Relaxed surfaces of Ca2Ag2Hg (C2/m)

Miller indices refer to the conventional cell with roughly a = 9.1 Å, b = 7.4 Å, c = 7.8 Å, beta = 106.9°. A slab's termination, or an adsorbate's site, needn't be the most stable one. Unless it was free, the lattice is the bulk crystal's, which may come from another functional.

A (110) slab with Ag6Ca4 beyond the crystal's formula (10 Ag, 8 Ca and 2 Hg atoms), relaxed in r2SCAN+rVV10:
20
Lattice="5.7615 0 0 1.7306 7.4823 0 0 0 24.4351" pbc="T T F"
Ca 6.005 5.337 7.578
Ag 3.125 4.499 7.941
Ca 4.148 1.533 8.211
Ag 2.9 7.227 8.507
Ag 1.306 2.557 8.772
Ag 4.982 3.922 10.035
Hg 5.037 6.762 10.533
Ca 2.072 5.01 10.763
Ag 3.192 2.103 11.09
Ca 0.339 1.093 11.326
Ca 4.851 4.257 13.11
Ag 1.997 3.247 13.345
Ca 3.118 0.34 13.672
Hg 1.883 6.07 13.902
Ag 5.969 1.428 14.401
Ag 3.884 2.792 15.663
Ag 4.02 5.605 15.928
Ca 1.041 3.816 16.224
Ag 2.064 0.851 16.495
Ca 4.946 0.013 16.857

A (110) slab with Ag6Ca4 beyond the crystal's formula (10 Ag, 8 Ca and 2 Hg atoms), relaxed in r2SCAN+rVV10:
20
Lattice="5.7615 0 0 1.7306 7.4823 0 0 0 25.0071" pbc="T T F"
Ag 3.841 2.872 7.65
Ca 0.912 3.829 8.201
Ag 3.803 5.586 8.459
Ag 2.17 0.928 8.684
Ca 5.025 0.016 8.848
Ca 3.668 3.224 10.593
Ag 0.816 2.177 10.8
Hg 6.51 5.051 11.184
Ca 3.657 6.746 11.32
Ag 4.81 0.37 11.917
Ag 2.687 1.781 13.09
Ca 5.571 2.887 13.687
Hg 2.718 4.582 13.823
Ag 2.651 7.457 14.207
Ca 5.56 6.41 14.414
Ca 2.472 2.135 16.159
Ag 5.327 1.223 16.323
Ag 5.424 4.047 16.548
Ca 2.555 5.804 16.806
Ag 5.386 6.761 17.358

A (110) slab (8 Ag, 8 Ca and 4 Hg atoms), relaxed in r2SCAN+rVV10:
20
Lattice="5.7615 0 0 1.7306 7.4823 0 0 0 24.4351" pbc="T T F"
Ca 5.988 5.366 7.537
Ag 3.116 4.516 7.93
Ca 4.106 1.553 8.183
Hg 2.829 7.285 8.346
Ag 1.284 2.61 8.736
Ag 4.965 3.949 10.023
Hg 5.064 6.764 10.553
Ca 2.064 5.008 10.772
Ag 3.197 2.112 11.082
Ca 0.345 1.117 11.31
Ca 4.844 4.233 13.125
Ag 1.993 3.238 13.353
Ca 3.126 0.341 13.663
Hg 1.857 6.068 13.882
Ag 5.986 1.4 14.412
Ag 3.906 2.74 15.699
Hg 4.091 5.547 16.089
Ca 1.084 3.797 16.253
Ag 2.073 0.834 16.505
Ca 6.693 7.466 16.898

A (110) slab (8 Ag, 8 Ca and 4 Hg atoms), relaxed in r2SCAN+rVV10:
20
Lattice="5.7615 0 0 1.7306 7.4823 0 0 0 25.0071" pbc="T T F"
Ag 3.829 2.84 7.603
Ca 0.899 3.822 8.172
Hg 3.787 5.595 8.404
Ag 2.15 0.947 8.654
Ca 6.737 7.478 8.831
Ca 3.661 3.195 10.57
Ag 0.811 2.168 10.785
Hg 6.534 5.038 11.167
Ca 3.664 6.755 11.331
Ag 4.814 0.362 11.915
Ag 2.683 1.789 13.092
Ca 5.563 2.878 13.676
Hg 2.694 4.596 13.84
Ag 2.655 7.465 14.222
Ca 5.566 6.438 14.437
Ca 2.491 2.155 16.177
Ag 5.347 1.204 16.353
Hg 5.441 4.038 16.603
Ca 2.567 5.811 16.836
Ag 5.399 6.793 17.404

A (110) slab with Ca2Hg3 beyond the crystal's formula (14 Ag, 16 Ca and 10 Hg atoms), relaxed in r2SCAN+rVV10:
40
Lattice="7.6798 0 0 -2.5966 11.2267 0 0 0 24.4351" pbc="T T F"
Ca 5.29 1.018 7.547
Ca 3.955 6.506 7.463
Hg 2.468 9.145 7.733
Ag 3.785 3.566 7.956
Ca 1.137 1.961 8.19
Ca -0.198 7.556 8.174
Hg 6.425 4.471 8.356
Hg 5.139 10.142 8.375
Ag 1.513 4.934 8.743
Ag 0.234 10.563 8.746
Ag 3.671 1.659 10.041
Ag 2.369 7.266 9.999
Hg 5.118 7.832 10.538
Hg 6.427 2.227 10.594
Ca 4.048 4.735 10.781
Ca 2.749 10.343 10.761
Ag 1.481 2.975 11.093
Ag 0.185 8.584 11.065
Ca -0.136 5.527 11.321
Ca -1.433 11.14 11.312
Ca 3.919 1.85 13.124
Ca 2.622 7.462 13.114
Ag 1.005 10.014 13.342
Ag 2.301 4.406 13.37
Ca -0.262 2.647 13.674
Ca -1.562 8.255 13.654
Hg 3.74 10.762 13.841
Hg 5.048 5.158 13.897
Ag 1.413 0.104 14.394
Ag 0.118 5.723 14.436
Ag 2.253 2.427 15.689
Ag 0.973 8.055 15.692
Hg 5.027 2.848 16.06
Hg 3.742 8.519 16.079
Ca 1.349 11.028 16.245
Ca 2.684 5.433 16.262
Ag -1.299 9.424 16.479
Hg 0.019 3.844 16.702
Ca 7.473 0.745 16.888
Ca -1.468 6.483 16.972

A (110) slab with Ca2Hg beyond the crystal's formula (10 Ag, 12 Ca and 6 Hg atoms), relaxed in r2SCAN+rVV10:
28
Lattice="5.7615 0 0 1.7306 7.4823 0 0 0 29.238" pbc="T T F"
Ca 2.04 4.847 7.52
Hg 4.979 6.604 7.764
Ag 3.329 2.019 8.051
Ca 0.409 0.945 8.213
Ca 4.799 4.228 9.87
Ag 1.92 3.207 10.124
Hg 1.881 6.067 10.542
Ca 3.086 0.287 10.674
Ag 5.947 1.393 11.281
Ag 3.79 2.829 12.373
Ca 0.914 3.935 13.049
Hg 3.817 5.639 13.071
Ag 2.056 1.004 13.526
Ca 6.697 7.452 13.816
Ca 3.682 3.248 15.422
Ag 0.831 2.214 15.712
Hg 6.562 5.06 16.167
Ca 3.703 6.765 16.189
Ag 4.859 0.388 16.865
Ag 2.702 1.824 17.957
Ca 5.562 2.93 18.564
Hg 2.737 4.632 18.696
Ag 0.967 0.01 19.114
Ca 5.58 6.471 19.368
Ca 2.478 2.272 21.025
Ag 5.32 1.198 21.187
Hg 5.4 4.095 21.474
Ca 2.578 5.852 21.718

A (110) slab with Ca2Hg3 beyond the crystal's formula (14 Ag, 16 Ca and 10 Hg atoms), relaxed in r2SCAN+rVV10:
40
Lattice="7.6798 0 0 -2.5966 11.2267 0 0 0 25.0071" pbc="T T F"
Hg 2.237 2.428 7.527
Ag 1.016 8.121 7.604
Ca 1.332 11.173 8.137
Ca 2.632 5.61 8.177
Hg 5.008 3.209 8.433
Hg 3.694 8.8 8.399
Ag -1.204 9.359 8.636
Ag 0.081 3.762 8.677
Ca 7.461 0.733 8.822
Ca 6.2 6.369 8.837
Ca 2.648 2.778 10.593
Ca 1.338 8.385 10.578
Ag 1.007 5.316 10.796
Ag -0.313 10.941 10.755
Hg 5.068 0.396 11.152
Hg 3.788 6.03 11.184
Ca 6.11 3.584 11.345
Ca 4.807 9.183 11.328
Ag 0.132 1.016 11.898
Ag -1.149 6.615 11.922
Ag 1.057 3.391 13.109
Ag -0.259 9.018 13.085
Ca 2.758 0.823 13.662
Ca 1.464 6.451 13.679
Hg 2.484 9.604 13.823
Hg 3.801 4.011 13.855
Ag 5.264 10.318 14.211
Ag 6.585 4.693 14.252
Ca 6.22 1.629 14.414
Ca 4.934 7.249 14.429
Ca 1.408 3.674 16.185
Ca 0.072 9.265 16.17
Ag 1.107 0.645 16.33
Ag -0.204 6.275 16.371
Hg 3.86 1.198 16.574
Hg 2.577 6.834 16.608
Ca 3.639 10.024 16.83
Ca 4.939 4.461 16.87
Ag 5.256 7.513 17.403
Hg 6.632 1.979 17.48

A (110) slab with Ca2Hg3 beyond the crystal's formula (6 Ag, 8 Ca and 6 Hg atoms), relaxed in r2SCAN+rVV10:
20
Lattice="5.7615 0 0 1.7306 7.4823 0 0 0 24.4351" pbc="T T F"
Ca 6.053 5.346 7.471
Hg 3.194 4.446 7.755
Ca 4.112 1.508 8.181
Hg 2.819 7.275 8.397
Ag 1.29 2.589 8.748
Ag 4.981 3.953 10.013
Hg 5.024 6.758 10.569
Ca 2.058 5.013 10.772
Ag 3.2 2.121 11.076
Ca 0.347 1.115 11.321
Ca 4.842 4.235 13.114
Ag 1.989 3.229 13.359
Ca 3.131 0.337 13.663
Hg 1.896 6.074 13.866
Ag 5.97 1.397 14.422
Ag 3.899 2.76 15.687
Hg 4.101 5.557 16.038
Ca 1.078 3.841 16.254
Hg 1.995 0.903 16.68
Ca 4.898 0.003 16.964

A (110) slab with Ca2Hg3 beyond the crystal's formula (6 Ag, 8 Ca and 6 Hg atoms), relaxed in r2SCAN+rVV10:
20
Lattice="5.7615 0 0 1.7306 7.4823 0 0 0 25.0071" pbc="T T F"
Hg 3.939 2.696 7.531
Ca 0.947 3.823 8.13
Hg 3.786 5.584 8.441
Ag 2.105 0.919 8.656
Ca 6.715 7.426 8.83
Ca 3.65 3.203 10.596
Ag 0.792 2.174 10.759
Hg 6.49 5.039 11.168
Ca 3.646 6.761 11.346
Ag 4.808 0.367 11.905
Ag 2.689 1.784 13.102
Ca 5.582 2.872 13.661
Hg 2.737 4.594 13.839
Ag 2.674 7.46 14.248
Ca 5.577 6.43 14.412
Ca 2.513 2.208 16.177
Ag 5.392 1.232 16.351
Hg 5.441 4.049 16.566
Ca 2.519 5.81 16.877
Hg 5.289 6.937 17.476

A (110) slab with Ca6Hg3 beyond the crystal's formula (18 Ag, 24 Ca and 12 Hg atoms), relaxed in r2SCAN+rVV10:
54
Lattice="7.6798 0 0 -2.5966 11.2267 0 0 0 29.238" pbc="T T F"
Ca 3.934 4.727 7.547
Ca 2.612 10.363 7.576
Hg 6.268 2.277 7.758
Hg 4.907 7.877 7.816
Ag 1.404 2.852 8.036
Ca -0.252 5.598 8.248
Ca -1.548 10.994 8.22
Ca 3.881 1.868 9.856
Ca 2.668 7.527 9.982
Ag 2.271 4.485 10.105
Ag 0.928 10.028 10.071
Hg 5.053 5.159 10.565
Hg 3.733 10.775 10.558
Ca -0.323 2.687 10.65
Ca -1.601 8.3 10.693
Ag 1.409 0.135 11.271
Ag 0.121 5.745 11.293
Ag 2.312 2.564 12.367
Ag 1.004 8.172 12.39
Ca 1.446 11.216 13.037
Hg 5.056 3.165 13.076
Ca 2.746 5.596 13.065
Hg 3.757 8.774 13.071
Ag 0.143 3.837 13.521
Ag -1.158 9.458 13.532
Ca 7.471 0.778 13.802
Ca 6.168 6.381 13.81
Ca 2.695 2.748 15.436
Ca 1.402 8.371 15.428
Ag 1.048 5.294 15.706
Ag -0.253 10.916 15.717
Hg 5.11 0.361 16.163
Ca 6.124 3.537 16.201
Hg 3.812 5.979 16.167
Ca 4.824 9.156 16.173
Ag -1.114 6.58 16.848
Ag 0.175 0.962 16.871
Ag -0.231 9.007 17.945
Ag 1.077 3.391 17.967
Ca 1.491 6.453 18.545
Ca 2.809 0.839 18.588
Hg 3.837 3.977 18.68
Hg 2.517 9.593 18.673
Ag 5.299 10.268 19.133
Ag -1.038 4.724 19.167
Ca 4.902 7.225 19.256
Ca 6.285 1.658 19.382
Ca 1.438 3.758 21.018
Ca 0.142 9.155 20.99
Ag 1.082 0.674 21.202
Hg 2.663 6.875 21.423
Hg 3.899 1.248 21.48
Ca 4.958 4.39 21.662
Ca 3.636 10.025 21.691

A (110) slab with Ca4Hg4 beyond the crystal's formula (8 Ag, 12 Ca and 8 Hg atoms), relaxed in r2SCAN+rVV10:
28
Lattice="5.7615 0 0 1.7306 7.4823 0 0 0 29.238" pbc="T T F"
Ca 2.022 4.85 7.504
Hg 4.958 6.534 7.767
Hg 3.393 2.064 7.951
Ca 0.451 0.926 8.205
Ca 4.823 4.217 9.86
Ag 1.935 3.212 10.139
Hg 1.897 6.06 10.547
Ca 3.107 0.26 10.68
Ag 5.959 1.392 11.271
Ag 3.795 2.824 12.357
Ca 0.913 3.937 13.059
Hg 3.811 5.636 13.094
Ag 2.06 1.009 13.522
Ca 6.704 7.457 13.821
Ca 3.675 3.242 15.417
Ag 0.827 2.208 15.716
Hg 6.568 5.063 16.144
Ca 3.704 6.762 16.179
Ag 4.853 0.393 16.881
Ag 2.69 1.825 17.967
Ca 5.541 2.957 18.558
Hg 2.72 4.64 18.691
Ag 0.952 0.005 19.099
Ca 5.556 6.483 19.378
Ca 2.436 2.291 21.033
Hg 5.255 1.153 21.287
Hg 5.421 4.165 21.471
Ca 2.596 5.849 21.734

A (110) slab with Ca8Hg2 beyond the crystal's formula (16 Ag, 24 Ca and 10 Hg atoms), relaxed in r2SCAN+rVV10:
50
Lattice="7.6798 0 0 -2.5966 11.2267 0 0 0 29.238" pbc="T T F"
Ca 3.83 4.311 7.572
Ca 2.591 10.681 7.619
Hg 6.222 2.341 7.932
Ca -0.151 5.182 8.238
Ca 1.173 0.541 8.3
Ca 2.632 7.468 9.914
Ag 2.241 4.366 10.1
Ag 0.987 10.073 10.059
Ca 4.055 1.904 10.166
Hg 5.039 5.217 10.437
Ca -1.565 8.357 10.486
Hg 3.81 10.762 10.509
Ca -0.318 2.723 10.822
Ag 0.118 5.781 11.225
Ag 1.459 0.127 11.283
Ag 1.009 8.169 12.351
Ag 2.287 2.533 12.455
Hg 3.764 8.737 13.014
Hg 5.054 3.17 13.13
Ca 2.744 5.578 13.057
Ca 1.46 11.161 13.077
Ag -1.177 9.43 13.455
Ag 0.157 3.888 13.587
Ca 7.475 0.768 13.788
Ca 6.168 6.406 13.766
Ca 2.692 2.758 15.45
Ca 1.401 8.346 15.472
Ag -0.267 10.865 15.651
Ag 1.067 5.322 15.784
Hg 5.112 0.356 16.108
Ca 6.11 3.591 16.161
Hg 3.805 6.015 16.224
Ca 4.826 9.174 16.181
Ag 0.199 0.993 16.783
Ag -1.119 6.583 16.887
Ag 1.028 3.398 17.955
Ag -0.228 8.972 18.013
Ca 2.804 0.803 18.416
Hg 3.76 3.991 18.729
Ca 1.455 6.395 18.752
Hg 2.531 9.536 18.801
Ca 6.111 1.622 19.072
Ag -2.351 10.386 19.138
Ag 6.583 4.679 19.179
Ca 4.938 7.285 19.324
Ca 1.313 2.985 20.938
Ca 0.041 9.571 21
Hg 3.944 1.184 21.306
Ca 4.979 4.071 21.619
Ca 3.74 10.441 21.666

A (110) slab with Ca4Hg2 beyond the crystal's formula (8 Ag, 12 Ca and 6 Hg atoms), relaxed in r2SCAN+rVV10:
26
Lattice="5.7615 0 0 1.7306 7.4823 0 0 0 29.238" pbc="T T F"
Ca 2.006 4.924 7.592
Hg 4.916 6.587 7.794
Ca 0.313 1.006 8.245
Ca 4.81 4.286 9.963
Ag 1.94 3.191 10.063
Hg 1.869 6.086 10.577
Ca 3.066 0.33 10.658
Ag 5.949 1.429 11.275
Ag 3.784 2.83 12.383
Ca 0.932 3.939 13.063
Hg 3.827 5.646 13.063
Ag 2.046 1.007 13.521
Ca 6.686 7.455 13.793
Ca 3.693 3.245 15.445
Ag 0.841 2.21 15.717
Hg 6.552 5.053 16.175
Ca 3.686 6.761 16.175
Ag 4.865 0.387 16.855
Ag 2.7 1.789 17.963
Ca 5.583 2.888 18.58
Hg 2.749 4.613 18.661
Ag 0.947 0.026 19.175
Ca 5.569 6.413 19.275
Ca 2.574 2.212 20.993
Hg 5.463 4.112 21.444
Ca 2.612 5.776 21.646
